Relaxed structures: Fm-3m NiSi2(110) on Pmmn Ag3Sn(100)

5 cells of NiSi2(110) on 3 of Ag3Sn(100), with [001] along [001]; the film is strained by −3.9% and −4.9% in the plane and +4.3% along its normal. The learned potential PET-MAD placed the film on the substrate, for up to three pairs of terminations. DFT then relaxed up to 6 Å on each side of the interface, with the rest of the substrate held and the rest of the film rigid, and the same atoms of each slab alone.

The strained slab of Fm-3m NiSi2(110) alone (35 Ni and 70 Si atoms), relaxed in r2SCAN+rVV10:
105
Lattice="5.1652 0 0 0 18.0646 0 0 0 25.6" pbc="T T F"
Si 0.936 1.079 6.868
Si 3.308 1.079 6.868
Ni 4.705 2.886 6.941
Si 0.936 4.693 6.868
Si 3.308 4.692 6.868
Ni 4.704 6.499 6.941
Si 0.936 8.305 6.868
Si 3.308 8.306 6.868
Ni 4.705 10.112 6.941
Si 0.936 11.918 6.868
Si 3.308 11.918 6.868
Ni 4.705 13.725 6.941
Si 0.936 15.531 6.868
Si 3.308 15.531 6.868
Ni 4.705 17.338 6.941
Si 0.781 2.886 8.813
Si 3.463 2.886 8.814
Si 0.781 6.499 8.813
Si 3.463 6.499 8.814
Si 0.781 10.111 8.813
Si 3.464 10.111 8.814
Si 0.781 13.724 8.813
Si 3.463 13.724 8.814
Si 0.781 17.337 8.813
Si 3.463 17.337 8.814
Ni 2.122 1.079 8.954
Ni 2.122 4.692 8.954
Ni 2.122 8.305 8.954
Ni 2.122 11.918 8.954
Ni 2.122 15.531 8.954
Si 0.877 1.079 10.842
Si 3.368 1.079 10.842
Ni 4.705 2.885 10.844
Si 0.877 4.692 10.842
Si 3.368 4.692 10.842
Ni 4.705 6.498 10.844
Si 0.877 8.305 10.842
Si 3.368 8.305 10.842
Ni 4.705 10.111 10.844
Si 0.877 11.918 10.842
Si 3.368 11.917 10.842
Ni 4.705 13.724 10.844
Si 0.877 15.53 10.842
Si 3.368 15.53 10.842
Ni 4.705 17.337 10.844
Ni 2.123 1.077 12.8
Si 0.779 2.885 12.8
Si 3.465 2.885 12.801
Ni 2.123 4.69 12.8
Si 0.779 6.498 12.8
Si 3.465 6.497 12.801
Ni 2.123 8.303 12.8
Si 0.779 10.111 12.8
Si 3.465 10.11 12.801
Ni 2.123 11.916 12.8
Si 0.779 13.724 12.8
Si 3.465 13.723 12.801
Ni 2.123 15.529 12.8
Si 0.779 17.337 12.8
Si 3.465 17.336 12.801
Si 0.865 1.08 14.741
Si 3.379 1.081 14.742
Ni 4.704 2.886 14.743
Si 0.865 4.693 14.741
Si 3.379 4.694 14.742
Ni 4.704 6.499 14.743
Si 0.865 8.306 14.741
Si 3.379 8.306 14.742
Ni 4.704 10.112 14.743
Si 0.865 11.919 14.741
Si 3.379 11.919 14.742
Ni 4.704 13.725 14.743
Si 0.865 15.532 14.741
Si 3.379 15.532 14.742
Ni 4.704 17.337 14.743
Ni 2.12 1.083 16.603
Ni 2.12 4.696 16.603
Ni 2.12 8.309 16.603
Ni 2.12 11.921 16.603
Ni 2.12 15.534 16.603
Si 0.788 2.89 16.756
Si 3.451 2.89 16.756
Si 0.788 6.503 16.756
Si 3.451 6.502 16.756
Si 0.788 10.116 16.756
Si 3.451 10.115 16.756
Si 0.788 13.729 16.756
Si 3.451 13.728 16.756
Si 0.788 17.342 16.756
Si 3.451 17.341 16.756
Ni 4.701 2.895 18.613
Ni 4.701 6.508 18.613
Ni 4.701 10.121 18.613
Ni 4.701 13.733 18.613
Ni 4.701 17.346 18.613
Si 0.93 1.086 18.719
Si 3.305 1.087 18.724
Si 0.93 4.699 18.719
Si 3.305 4.7 18.724
Si 0.93 8.312 18.719
Si 3.305 8.313 18.724
Si 0.93 11.925 18.719
Si 3.305 11.926 18.724
Si 0.93 15.538 18.719
Si 3.305 15.539 18.724
